Relaxed surfaces of Tb5Zn4In (P4/mmm)

Miller indices refer to the conventional cell with roughly a = 3.6 Å, c = 18.3 Å. A slab's termination, or an adsorbate's site, needn't be the most stable one. Unless it was free, the lattice is the bulk crystal's, which may come from another functional.

A (110) slab (3 In, 15 Tb and 12 Zn atoms), relaxed in RPBE:
30
Lattice="5.1501 0 0 0 18.653 0 0 0 20.5301" pbc="T T F"
In 2.575 9.327 7.592
Tb 0 7.31 7.73
Tb 0 11.343 7.73
Tb 0 0 7.807
Zn 2.575 1.827 7.778
Tb 0 3.66 7.789
Zn 2.575 5.483 7.758
Zn 2.575 13.17 7.758
Tb 0 14.993 7.789
Zn 2.575 16.826 7.778
Tb 2.575 0 10.265
Zn 0 1.843 10.265
Tb 2.575 3.654 10.265
Zn 0 5.449 10.265
Tb 2.575 7.26 10.265
In 0 9.327 10.265
Tb 2.575 11.393 10.265
Zn 0 13.204 10.265
Tb 2.575 14.999 10.265
Zn 0 16.81 10.265
Tb 0 0 12.723
Tb 0 3.66 12.741
Tb 0 14.993 12.741
Zn 2.575 1.827 12.752
Zn 2.575 5.483 12.772
Tb 0 7.31 12.8
Tb 0 11.343 12.8
Zn 2.575 13.17 12.772
Zn 2.575 16.826 12.752
In 2.575 9.327 12.939

A (110) slab with N added as an adsorbate (3 In, 1 N, 15 Tb and 12 Zn atoms), relaxed in RPBE with the first 20 atoms held:
31
Lattice="5.1501 0 0 0 18.653 0 0 0 20.5301" pbc="T T F"
In 2.575 9.327 6.342
Zn 2.575 1.827 6.528
Tb 0 3.66 6.539
Zn 2.575 5.483 6.508
Tb 0 7.31 6.48
Tb 0 11.343 6.48
Zn 2.575 13.17 6.508
Tb 0 14.993 6.539
Zn 2.575 16.826 6.528
Tb 0 0 6.557
Tb 2.575 0 9.015
Zn 0 1.843 9.015
Tb 2.575 3.654 9.015
Zn 0 5.449 9.015
Tb 2.575 7.26 9.015
In 0 9.327 9.015
Tb 2.575 11.393 9.015
Zn 0 13.204 9.015
Tb 2.575 14.999 9.015
Zn 0 16.81 9.015
Zn 2.623 1.739 11.466
Zn 2.757 5.516 11.548
Tb 0.046 11.364 11.543
Zn 2.619 13.192 11.512
Tb 0.026 14.99 11.494
Zn 2.611 16.82 11.491
Tb 0.037 18.611 11.468
In 2.64 9.384 11.606
Tb 0.024 3.685 11.733
Tb 0.035 7.291 11.867
N 4.452 5.467 12.624

A (110) slab with N added as an adsorbate (3 In, 1 N, 15 Tb and 12 Zn atoms), relaxed in RPBE with the first 20 atoms held:
31
Lattice="5.1501 0 0 0 18.653 0 0 0 20.5301" pbc="T T F"
In 2.575 9.327 6.342
Zn 2.575 1.827 6.528
Tb 0 3.66 6.539
Zn 2.575 5.483 6.508
Tb 0 7.31 6.48
Tb 0 11.343 6.48
Zn 2.575 13.17 6.508
Tb 0 14.993 6.539
Zn 2.575 16.826 6.528
Tb 0 0 6.557
Tb 2.575 0 9.015
Zn 0 1.843 9.015
Tb 2.575 3.654 9.015
Zn 0 5.449 9.015
Tb 2.575 7.26 9.015
In 0 9.327 9.015
Tb 2.575 11.393 9.015
Zn 0 13.204 9.015
Tb 2.575 14.999 9.015
Zn 0 16.81 9.015
N 2.776 0 11.34
Tb 5.081 0 11.505
Zn 2.549 1.993 11.52
Tb 0.011 3.747 11.517
Tb 0.011 14.906 11.517
Zn 2.549 16.66 11.52
Zn 2.578 5.562 11.565
Tb 0.002 7.343 11.563
Tb 0.002 11.31 11.563
Zn 2.578 13.091 11.565
In 2.576 9.327 11.677
